Relaxed structures: I-42d CaGeN2(101) on Fm-3m Rb2Te(111)

4 cells of CaGeN2(101) on 3 of Rb2Te(111), with [010] along [1-21]; the film is strained by +1.0% and −4.4% in the plane and +1.4% along its normal. The learned potential PET-MAD placed the film on the substrate, for up to three pairs of terminations. DFT then relaxed up to 6 Å on each side of the interface, with the rest of the substrate held and the rest of the film rigid, and the same atoms of each slab alone.

The interface (40 Ca, 40 Ge, 80 N, 24 Rb and 12 Te atoms), relaxed in r2SCAN+rVV10:
196
Lattice="0 10.3962 0 -9.0034 -5.1981 0 0 0 53.76" pbc="T T F"
Rb -3.003 -1.728 6.728
Rb -6.004 3.47 6.728
Rb -0.002 3.47 6.728
Te -6.004 0.004 7.909
Te -0.002 0.004 7.909
Te -3.003 5.203 7.909
Rb -5.998 -3.458 9.176
Rb -8.999 1.74 9.176
Rb -2.997 1.74 9.176
Rb -6.002 0 11.611
Rb 0 0 11.611
Rb -3.001 5.198 11.611
Te -6.002 -3.465 12.836
Te -3.001 1.733 12.836
Te 0 6.931 12.836
Rb -3.001 -1.733 14.062
Rb -6.002 3.465 14.062
Rb 0 3.465 14.062
Rb -6.002 -3.465 16.512
Rb -3.001 1.733 16.512
Rb 0 6.931 16.512
Te -3.001 -1.733 17.737
Te -6.002 3.465 17.737
Te 0 3.465 17.737
Rb -6.002 0 18.962
Rb 0 0 18.962
Rb -3.001 5.198 18.962
Rb -0.087 3.68 21.185
Rb -2.844 8.686 21.487
Rb -6.127 3.225 22.038
Rb -5.839 6.848 22.427
Te -6.068 -0.154 22.544
Te -0.234 0.382 22.536
Te -2.767 5.177 22.744
Rb -3.242 1.854 24.153
Rb -0.327 7.019 24.841
Ca -7.923 -1.611 24.933
N -6.039 -2.871 25.064
Ca -7.761 4.804 25.065
N -6.064 3.269 25.161
Ca -4.42 4.862 25.493
Ca -4.972 -0.83 25.65
N -7.189 0.516 26.311
Ge -6.101 2.073 26.554
N -2.92 3.379 26.569
N -3.058 8.543 26.629
Ge -6.092 -3.327 26.821
N -7.568 6.004 26.911
Ge -1.54 4.384 27.044
N -8.937 -1.534 27.139
Ge -1.658 -0.835 27.069
N -0.041 8.848 27.103
N -4.58 1.094 27.165
N -4.636 6.142 27.535
Ge -7.427 -0.565 27.789
Ge -3.111 1.971 27.792
Ge -3.115 7.1 27.848
Ge -7.554 4.52 27.949
N -1.68 5.927 27.903
N -6.164 -1.885 28.018
N -1.84 0.63 28.073
N -6.489 3.044 28.158
Ca -8.889 -3.293 28.657
Ca -4.356 -0.613 28.82
Ca -8.877 1.986 28.751
Ca -4.654 4.398 29.022
N -7.579 0.207 29.475
N -2.946 2.825 29.463
N -2.907 7.997 29.474
N -7.5 5.41 29.559
Ca -5.917 -3.252 29.989
Ca -1.432 -0.665 30.146
Ca -6.049 1.84 30.124
Ca -1.406 4.543 30.085
N -8.679 -1.997 30.926
N -4.177 0.602 30.926
N -8.679 3.201 30.926
N -4.177 5.8 30.926
Ge -7.391 -0.696 31.126
Ge -2.89 1.903 31.126
Ge -7.391 4.502 31.126
Ge -2.89 7.101 31.126
N -5.855 -1.598 31.675
N -1.353 1.001 31.675
N -5.855 3.6 31.675
N -1.353 6.2 31.675
Ge -8.816 -3.295 32.226
Ge -4.314 -0.696 32.226
Ge -8.816 1.903 32.226
Ge -4.314 4.502 32.226
N -7.531 0.6 32.425
N -3.029 3.199 32.425
N -7.531 5.798 32.425
N -3.029 8.397 32.425
Ca -5.716 -3.295 33.305
Ca -1.214 -0.696 33.305
Ca -5.716 1.903 33.305
Ca -1.214 4.502 33.305
N -8.676 -2.398 33.859
N -4.174 0.201 33.859
N -8.676 2.8 33.859
N -4.174 5.399 33.859
Ca -7.142 -0.696 34.408
Ca -2.64 1.903 34.408
Ca -7.142 4.502 34.408
Ca -2.64 7.101 34.408
N -5.333 -1.997 35.293
N -0.831 0.602 35.293
N -5.333 3.201 35.293
N -0.831 5.8 35.293
Ge -8.547 -3.295 35.492
Ge -4.045 -0.696 35.492
Ge -8.547 1.903 35.492
Ge -4.045 4.502 35.492
N -7.01 1.001 36.042
N -2.508 3.601 36.042
N -7.01 6.2 36.042
N -2.508 8.799 36.042
Ge -5.47 1.903 36.592
Ge -0.968 4.502 36.592
Ge -5.47 7.101 36.592
Ge -0.968 9.7 36.592
N -8.687 -1.999 36.792
N -4.185 0.6 36.792
N -8.687 3.199 36.792
N -4.185 5.798 36.792
Ca -6.871 -0.696 37.672
Ca -2.369 1.903 37.672
Ca -6.871 4.502 37.672
Ca -2.369 7.101 37.672
N -5.33 -2.398 38.226
N -0.828 0.201 38.226
N -5.33 2.8 38.226
N -0.828 5.399 38.226
Ca -8.297 -3.295 38.775
Ca -3.795 -0.696 38.775
Ca -8.297 1.903 38.775
Ca -3.795 4.502 38.775
N -6.488 0.602 39.659
N -1.986 3.201 39.659
N -6.488 5.8 39.659
N -1.986 8.399 39.659
Ge -5.2 1.903 39.859
Ge -0.699 4.502 39.859
Ge -5.2 7.101 39.859
Ge -0.699 9.7 39.859
N -8.165 -1.598 40.409
N -3.664 1.001 40.409
N -8.165 3.6 40.409
N -3.664 6.2 40.409
Ge -6.625 -0.696 40.959
Ge -2.123 1.903 40.959
Ge -6.625 4.502 40.959
Ge -2.123 7.101 40.959
N -5.34 -1.999 41.159
N -0.839 0.6 41.159
N -5.34 3.199 41.159
N -0.839 5.798 41.159
Ca -8.032 -3.336 42.005
Ca -3.576 -0.66 41.969
Ca -8.032 1.862 42.005
Ca -3.576 4.538 41.969
N -6.498 0.198 42.589
N -2.078 2.82 42.597
N -6.498 5.396 42.589
N -2.078 8.018 42.597
Ca -0.44 4.446 43.137
Ca -0.44 9.644 43.137
Ca -5.155 1.953 43.353
Ca -5.155 7.151 43.353
N -7.574 -2.131 43.924
N -7.574 3.067 43.924
N -3.264 0.699 44.055
N -3.264 5.897 44.055
Ge -6.524 -0.665 44.224
Ge -1.893 1.934 44.246
Ge -6.524 4.534 44.224
Ge -1.893 7.132 44.246
N -0.388 1.01 44.66
N -0.388 6.208 44.66
N -4.973 -1.547 44.901
N -4.973 3.651 44.901
Ge -3.368 -0.811 44.974
Ge -3.368 4.387 44.974
Ge -7.921 -3.267 45.399
Ge -7.921 1.931 45.399
N -1.971 3.395 45.435
N -1.971 8.593 45.435
N -6.802 0.461 45.638
N -6.802 5.659 45.638
Ca -0.253 4.611 46.497
Ca -0.253 9.809 46.497
N -7.951 -2.348 46.952
Ca -6.057 -1.29 47.031
N -7.951 2.851 46.952
Ca -6.057 3.908 47.031

The strained slab of I-42d CaGeN2(101) alone (40 Ca, 40 Ge and 80 N atoms), relaxed in r2SCAN+rVV10:
160
Lattice="0 10.3962 0 -9.0034 -5.1981 0 0 0 35.84" pbc="T T F"
N -6.102 -2.353 7
Ca -8.004 -1.291 6.965
N -6.102 2.845 7
Ca -8.004 3.907 6.965
Ca -4.806 -0.588 7.499
Ca -4.806 4.61 7.499
N -7.23 0.449 8.316
N -7.23 5.647 8.316
N -3.081 3.402 8.534
N -3.081 8.6 8.534
Ge -6.117 -3.271 8.56
Ge -6.117 1.927 8.56
Ge -1.677 -0.806 8.989
Ge -1.677 4.392 8.989
N -0.076 3.648 9.078
N -0.076 8.846 9.077
N -4.642 1.012 9.3
N -4.642 6.21 9.3
Ge -7.518 -0.661 9.746
Ge -3.138 1.936 9.721
Ge -7.518 4.537 9.746
Ge -3.138 7.134 9.721
N -1.768 0.703 9.916
N -1.768 5.901 9.916
N -6.452 -2.121 10.028
N -6.452 3.077 10.028
Ca -8.877 -3.245 10.616
Ca -8.877 1.953 10.616
Ca -4.583 -0.741 10.827
Ca -4.583 4.457 10.827
N -7.528 0.209 11.374
N -2.961 2.825 11.367
N -7.529 5.407 11.374
N -2.961 8.023 11.367
Ca -5.991 -3.327 11.952
Ca -1.453 -0.662 12
Ca -5.991 1.871 11.952
Ca -1.453 4.536 12
N -8.692 -1.995 12.804
N -4.19 0.604 12.804
N -8.692 3.203 12.804
N -4.19 5.802 12.804
Ge -7.404 -0.694 13.004
Ge -2.903 1.905 13.004
Ge -7.404 4.504 13.004
Ge -2.903 7.103 13.004
N -5.868 -1.595 13.553
N -1.366 1.004 13.553
N -5.868 3.603 13.553
N -1.366 6.202 13.553
Ge -8.829 -3.293 14.104
Ge -4.327 -0.694 14.104
Ge -8.829 1.906 14.104
Ge -4.327 4.505 14.104
N -7.544 0.602 14.303
N -3.043 3.201 14.303
N -7.544 5.8 14.303
N -3.043 8.399 14.303
Ca -5.729 -3.293 15.183
Ca -1.227 -0.694 15.183
Ca -5.729 1.905 15.183
Ca -1.227 4.504 15.183
N -8.689 -2.395 15.737
N -4.187 0.204 15.737
N -8.689 2.803 15.737
N -4.187 5.402 15.737
Ca -7.155 -0.694 16.286
Ca -2.653 1.905 16.286
Ca -7.155 4.504 16.286
Ca -2.653 7.103 16.286
N -5.346 -1.995 17.171
N -0.844 0.604 17.171
N -5.346 3.203 17.171
N -0.844 5.802 17.171
Ge -8.56 -3.293 17.37
Ge -4.058 -0.694 17.37
Ge -8.56 1.905 17.37
Ge -4.058 4.504 17.37
N -7.023 1.004 17.92
N -2.521 3.603 17.92
N -7.023 6.202 17.92
N -2.521 8.801 17.92
Ge -5.483 1.906 18.47
Ge -0.981 4.505 18.47
Ge -5.483 7.104 18.47
Ge -0.981 9.703 18.47
N -8.7 -1.997 18.67
N -4.198 0.602 18.67
N -8.7 3.201 18.67
N -4.198 5.8 18.67
Ca -6.884 -0.694 19.55
Ca -2.382 1.905 19.55
Ca -6.884 4.504 19.55
Ca -2.382 7.103 19.55
N -5.343 -2.395 20.104
N -0.841 0.204 20.104
N -5.343 2.803 20.104
N -0.841 5.402 20.104
Ca -8.31 -3.293 20.653
Ca -3.808 -0.694 20.653
Ca -8.31 1.905 20.653
Ca -3.808 4.504 20.653
N -6.501 0.604 21.537
N -1.999 3.203 21.537
N -6.501 5.802 21.537
N -1.999 8.401 21.537
Ge -5.213 1.905 21.737
Ge -0.712 4.504 21.737
Ge -5.213 7.104 21.737
Ge -0.712 9.703 21.737
N -8.178 -1.595 22.287
N -3.677 1.004 22.287
N -8.178 3.603 22.287
N -3.677 6.202 22.287
Ge -6.638 -0.693 22.837
Ge -2.136 1.906 22.837
Ge -6.638 4.505 22.837
Ge -2.136 7.104 22.837
N -5.353 -1.997 23.037
N -0.852 0.602 23.037
N -5.353 3.201 23.037
N -0.852 5.8 23.037
Ca -3.589 -0.657 23.847
Ca -3.589 4.541 23.847
Ca -8.045 -3.334 23.883
Ca -8.045 1.864 23.883
N -6.511 0.2 24.468
N -2.091 2.822 24.475
N -6.511 5.398 24.468
N -2.091 8.02 24.475
Ca -0.453 4.448 25.015
Ca -0.453 9.646 25.015
Ca -5.168 1.955 25.231
Ca -5.168 7.153 25.231
N -7.588 -2.129 25.802
N -7.588 3.07 25.802
N -3.277 0.702 25.933
N -3.277 5.9 25.933
Ge -6.537 -0.662 26.102
Ge -1.906 1.937 26.124
Ge -6.537 4.536 26.102
Ge -1.906 7.135 26.124
N -0.402 1.013 26.538
N -0.402 6.211 26.538
N -4.987 -1.545 26.779
N -4.987 3.653 26.779
Ge -3.381 -0.809 26.852
Ge -3.381 4.39 26.852
Ge -7.934 -3.265 27.277
Ge -7.934 1.933 27.277
N -1.984 3.397 27.313
N -1.984 8.595 27.313
N -6.815 0.463 27.516
N -6.815 5.661 27.516
Ca -0.266 4.613 28.375
Ca -0.266 9.811 28.375
N -7.965 -2.345 28.829
N -7.965 2.853 28.829
Ca -6.07 -1.287 28.909
Ca -6.07 3.911 28.909

The interface (40 Ca, 40 Ge, 80 N, 24 Rb and 12 Te atoms), relaxed in r2SCAN+rVV10:
196
Lattice="0 10.3962 0 -9.0034 -5.1981 0 0 0 53.76" pbc="T T F"
Rb -3.003 -1.728 6.754
Rb -6.004 3.47 6.754
Rb -0.002 3.47 6.754
Te -6.004 0.004 7.935
Te -0.002 0.004 7.935
Te -3.003 5.203 7.935
Rb -5.998 -3.458 9.202
Rb -8.999 1.74 9.202
Rb -2.997 1.74 9.202
Rb -6.002 0 11.637
Rb 0 0 11.637
Rb -3.001 5.198 11.637
Te -6.002 -3.465 12.863
Te -3.001 1.733 12.863
Te 0 6.931 12.863
Rb -3.001 -1.733 14.088
Rb -6.002 3.465 14.088
Rb 0 3.465 14.088
Rb -6.002 -3.465 16.538
Rb -3.001 1.733 16.538
Rb 0 6.931 16.538
Te -3.001 -1.733 17.763
Te -6.002 3.465 17.763
Te 0 3.465 17.763
Rb -6.002 0 18.989
Rb 0 0 18.989
Rb -3.001 5.198 18.989
Rb -6.277 3.258 21.209
Rb -2.796 8.577 21.453
Rb -0.296 3.84 22.227
Te -3.487 5.135 22.418
Rb -6.216 -3.225 22.518
Te -0.044 10.329 22.753
Te -5.914 0.279 23.08
Rb -2.705 1.849 23.928
Rb -6.218 3.935 24.612
N -0.976 4.075 25.1
Ca -8.465 0.673 25.245
Ca -4.449 -1.688 25.346
N -5.913 6.958 25.268
Ca -8.138 -3.576 25.633
Ca -3.096 4.775 25.651
N -3.304 2.037 26.713
N -7.857 4.644 26.746
N -3.388 7.041 26.651
N -7.848 -0.663 26.889
Ge -0.573 3.865 26.874
Ge -5.198 6.513 26.88
Ge -4.875 1.28 27.102
N -0.525 7.283 27.146
Ge -0.415 9.05 27.071
N -5.018 -0.471 27.327
N -5.028 4.757 27.412
N -0.471 2.187 27.633
Ge -2.042 1.303 27.923
Ge -6.572 3.927 27.922
Ge -2.128 6.543 27.878
Ge -6.593 -1.302 27.997
N -1.663 -0.507 28.017
N -6.159 2.126 28.002
N -1.679 4.767 28.078
N -5.993 -3.006 28.316
Ca -8.17 1.132 28.791
Ca -3.651 -1.426 28.889
Ca -3.618 3.734 28.913
Ca -8 -4.012 29.068
N -7.322 -0.848 29.644
N -2.907 1.551 29.565
N -7.403 4.151 29.57
N -2.761 6.966 29.584
Ca -0.601 3.766 30.068
Ca -5.186 1.124 30.163
Ca -4.985 6.419 30.203
Ca -0.662 8.923 30.169
N -4.842 -1.024 31.013
N -0.34 1.575 31.013
N -4.842 4.174 31.013
N -0.34 6.773 31.013
Ge -6.613 -1.489 31.213
Ge -2.111 1.11 31.213
Ge -6.613 3.709 31.213
Ge -2.111 6.308 31.213
N -6.6 -3.27 31.762
N -2.099 -0.671 31.762
N -6.6 1.928 31.762
N -2.099 4.527 31.762
Ge -8.151 -4.153 32.313
Ge -3.65 -1.554 32.313
Ge -8.151 1.045 32.313
Ge -3.65 3.644 32.313
N -7.665 -0.72 32.513
N -3.163 1.879 32.513
N -7.665 4.478 32.513
N -3.163 7.077 32.513
Ca -5.2 0.959 33.392
Ca -0.698 3.558 33.392
Ca -5.2 6.157 33.392
Ca -0.698 8.756 33.392
N -8.998 -3.826 33.946
N -4.497 -1.227 33.946
N -8.998 1.372 33.946
N -4.497 3.971 33.946
Ca -6.737 -1.705 34.496
Ca -2.236 0.894 34.496
Ca -6.737 3.493 34.496
Ca -2.236 6.092 34.496
N -6.515 1.276 35.38
N -2.014 3.875 35.38
N -6.515 6.474 35.38
N -2.014 9.073 35.38
Ge -8.286 -4.387 35.58
Ge -3.784 -1.788 35.58
Ge -8.286 0.811 35.58
Ge -3.784 3.41 35.58
N -8.274 -0.97 36.129
N -3.772 1.629 36.129
N -8.274 4.228 36.129
N -3.772 6.827 36.129
Ge -5.323 0.746 36.68
Ge -0.821 3.345 36.68
Ge -5.323 5.944 36.68
Ge -0.821 8.543 36.68
N -4.836 -1.019 36.879
N -0.335 1.58 36.879
N -4.836 4.179 36.879
N -0.335 6.779 36.879
Ca -6.873 -1.939 37.759
Ca -2.371 0.66 37.759
Ca -6.873 3.259 37.759
Ca -2.371 5.858 37.759
N -6.17 1.073 38.313
N -1.668 3.672 38.313
N -6.17 6.271 38.313
N -1.668 8.87 38.313
Ca -8.411 -4.603 38.862
Ca -3.909 -2.004 38.862
Ca -8.411 0.595 38.862
Ca -3.909 3.194 38.862
N -8.188 -1.622 39.747
N -3.687 0.977 39.747
N -8.188 3.576 39.747
N -3.687 6.175 39.747
Ge -5.457 0.512 39.946
Ge -0.956 3.111 39.946
Ge -5.457 5.711 39.946
Ge -0.956 8.31 39.946
N -5.445 -1.269 40.496
N -0.943 1.33 40.496
N -5.445 3.929 40.496
N -0.943 6.528 40.496
Ge -6.996 -2.152 41.046
Ge -2.494 0.447 41.046
Ge -6.996 3.046 41.046
Ge -2.494 5.645 41.046
N -6.51 1.281 41.246
N -2.008 3.88 41.246
N -6.51 6.479 41.246
N -2.008 9.079 41.246
Ca -8.544 -4.716 42.091
Ca -4.019 -2.288 42.107
Ca -8.52 0.311 42.107
Ca -4.042 3.082 42.091
N -7.886 -1.902 42.659
N -3.25 0.928 42.704
N -7.751 3.527 42.704
N -3.384 5.895 42.659
Ca -5.499 0.323 43.2
Ca -0.997 8.12 43.2
Ca -1.058 3.041 43.39
Ca -5.559 5.64 43.39
N -5.373 -1.897 44.001
N -0.871 5.9 44.001
N -0.863 0.837 44.239
N -5.365 3.436 44.239
Ge -7.136 -2.273 44.335
Ge -2.634 5.524 44.335
Ge -2.627 0.275 44.358
Ge -7.129 2.874 44.358
N -7.094 1.085 44.673
N -2.592 8.882 44.673
N -7.045 -4.046 45.028
N -2.543 3.751 45.028
Ge -3.999 2.742 45.132
Ge -8.5 5.341 45.132
Ge -4.139 -2.243 45.358
Ge -8.641 0.356 45.358
N -8.192 -1.453 45.542
N -3.691 6.344 45.542
N -3.877 1.02 45.565
N -8.379 3.619 45.565
Ca -5.914 -0.067 46.562
Ca -1.413 7.73 46.562
Ca -0.999 3.74 46.921
Ca -5.501 6.339 46.921
N -4.838 -1.951 47.006
N -0.336 5.846 47.006

The strained slab of I-42d CaGeN2(101) alone (40 Ca, 40 Ge and 80 N atoms), relaxed in r2SCAN+rVV10:
160
Lattice="0 10.3962 0 -9.0034 -5.1981 0 0 0 35.84" pbc="T T F"
N -1.201 4.379 7.041
N -5.704 6.981 7.041
Ca -4.183 -1.803 7.163
Ca -8.685 0.795 7.162
Ca -7.866 -3.404 7.517
Ca -3.363 4.393 7.518
N -7.81 -0.805 8.494
N -3.293 2.075 8.504
N -7.795 4.673 8.502
N -3.308 6.989 8.491
Ge -0.609 3.899 8.69
Ge -5.111 6.498 8.689
Ge -4.844 1.295 8.905
Ge -0.343 9.092 8.904
N -4.981 -0.473 9.023
N -0.48 7.324 9.022
N -0.462 2.196 9.385
N -4.965 4.795 9.384
Ge -6.573 -1.278 9.717
Ge -2.027 1.324 9.691
Ge -6.529 3.923 9.691
Ge -2.072 6.52 9.717
N -1.652 -0.488 9.782
N -6.153 2.111 9.783
N -6.018 -2.996 10.053
N -1.517 4.801 10.054
Ca -3.642 -1.404 10.672
Ca -8.145 1.191 10.669
Ca -8.008 -4.016 10.839
Ca -3.507 3.779 10.838
N -2.908 1.53 11.342
N -7.409 4.13 11.342
N -7.267 -0.808 11.391
N -2.765 6.99 11.391
Ca -0.5 3.814 11.94
Ca -5.001 6.413 11.939
Ca -5.175 1.139 11.956
Ca -0.672 8.936 11.955
N -4.838 -1.01 12.801
N -0.336 1.589 12.801
N -4.838 4.189 12.801
N -0.336 6.788 12.801
Ge -6.608 -1.474 13.001
Ge -2.107 1.125 13.001
Ge -6.608 3.724 13.001
Ge -2.107 6.323 13.001
N -6.596 -3.256 13.55
N -2.094 -0.657 13.55
N -6.596 1.942 13.55
N -2.094 4.541 13.55
Ge -8.147 -4.139 14.101
Ge -3.645 -1.54 14.101
Ge -8.147 1.059 14.101
Ge -3.645 3.659 14.101
N -7.661 -0.705 14.3
N -3.159 1.894 14.3
N -7.661 4.493 14.3
N -3.159 7.092 14.3
Ca -5.195 0.973 15.18
Ca -0.694 3.572 15.18
Ca -5.195 6.171 15.18
Ca -0.694 8.771 15.18
N -8.994 -3.812 15.734
N -4.492 -1.213 15.734
N -8.994 1.387 15.734
N -4.492 3.986 15.734
Ca -6.733 -1.69 16.283
Ca -2.232 0.909 16.283
Ca -6.733 3.508 16.283
Ca -2.232 6.107 16.283
N -6.511 1.29 17.168
N -2.009 3.89 17.168
N -6.511 6.489 17.168
N -2.009 9.088 17.168
Ge -8.282 -4.372 17.367
Ge -3.78 -1.773 17.367
Ge -8.282 0.826 17.367
Ge -3.78 3.425 17.367
N -8.269 -0.956 17.917
N -3.767 1.643 17.917
N -8.269 4.242 17.917
N -3.767 6.841 17.917
Ge -5.319 0.76 18.467
Ge -0.817 3.36 18.467
Ge -5.319 5.958 18.467
Ge -0.817 8.558 18.467
N -4.832 -1.004 18.667
N -0.33 1.595 18.667
N -4.832 4.194 18.667
N -0.33 6.793 18.667
Ca -6.869 -1.925 19.547
Ca -2.367 0.674 19.547
Ca -6.869 3.273 19.547
Ca -2.367 5.872 19.547
N -6.166 1.087 20.101
N -1.664 3.687 20.101
N -6.166 6.286 20.101
N -1.664 8.885 20.101
Ca -8.406 -4.588 20.65
Ca -3.905 -1.989 20.65
Ca -8.406 0.61 20.65
Ca -3.905 3.209 20.65
N -8.184 -1.608 21.534
N -3.682 0.992 21.534
N -8.184 3.591 21.534
N -3.682 6.19 21.534
Ge -5.453 0.527 21.734
Ge -0.951 3.126 21.734
Ge -5.453 5.725 21.734
Ge -0.951 8.324 21.734
N -5.441 -1.255 22.284
N -0.939 1.345 22.284
N -5.441 3.943 22.284
N -0.939 6.543 22.284
Ge -6.992 -2.138 22.834
Ge -2.49 0.461 22.834
Ge -6.992 3.061 22.834
Ge -2.49 5.66 22.834
N -6.505 1.296 23.034
N -2.004 3.895 23.034
N -6.505 6.494 23.034
N -2.004 9.093 23.034
Ca -8.54 -4.701 23.878
Ca -4.014 -2.273 23.895
Ca -8.516 0.326 23.895
Ca -4.038 3.096 23.878
N -7.882 -1.887 24.446
N -3.38 5.91 24.446
N -3.245 0.943 24.492
N -7.747 3.542 24.492
Ca -5.495 0.338 24.988
Ca -0.993 8.135 24.988
Ca -1.053 3.056 25.178
Ca -5.555 5.655 25.178
N -5.368 -1.882 25.788
N -0.867 5.915 25.788
N -0.859 0.852 26.027
N -5.361 3.451 26.027
Ge -7.131 -2.259 26.122
Ge -2.623 0.289 26.146
Ge -7.124 2.888 26.146
Ge -2.63 5.538 26.122
N -7.09 1.1 26.461
N -2.588 8.897 26.461
N -7.04 -4.031 26.815
N -2.539 3.766 26.815
Ge -3.994 2.756 26.919
Ge -8.496 5.355 26.919
Ge -4.135 -2.228 27.146
Ge -8.637 0.371 27.146
N -8.188 -1.438 27.33
N -3.686 6.359 27.33
N -3.873 1.034 27.353
N -8.375 3.634 27.353
Ca -5.91 -0.052 28.35
Ca -1.408 7.745 28.35
Ca -0.995 3.754 28.709
Ca -5.497 6.353 28.709
N -4.833 -1.937 28.794
N -0.332 5.861 28.794
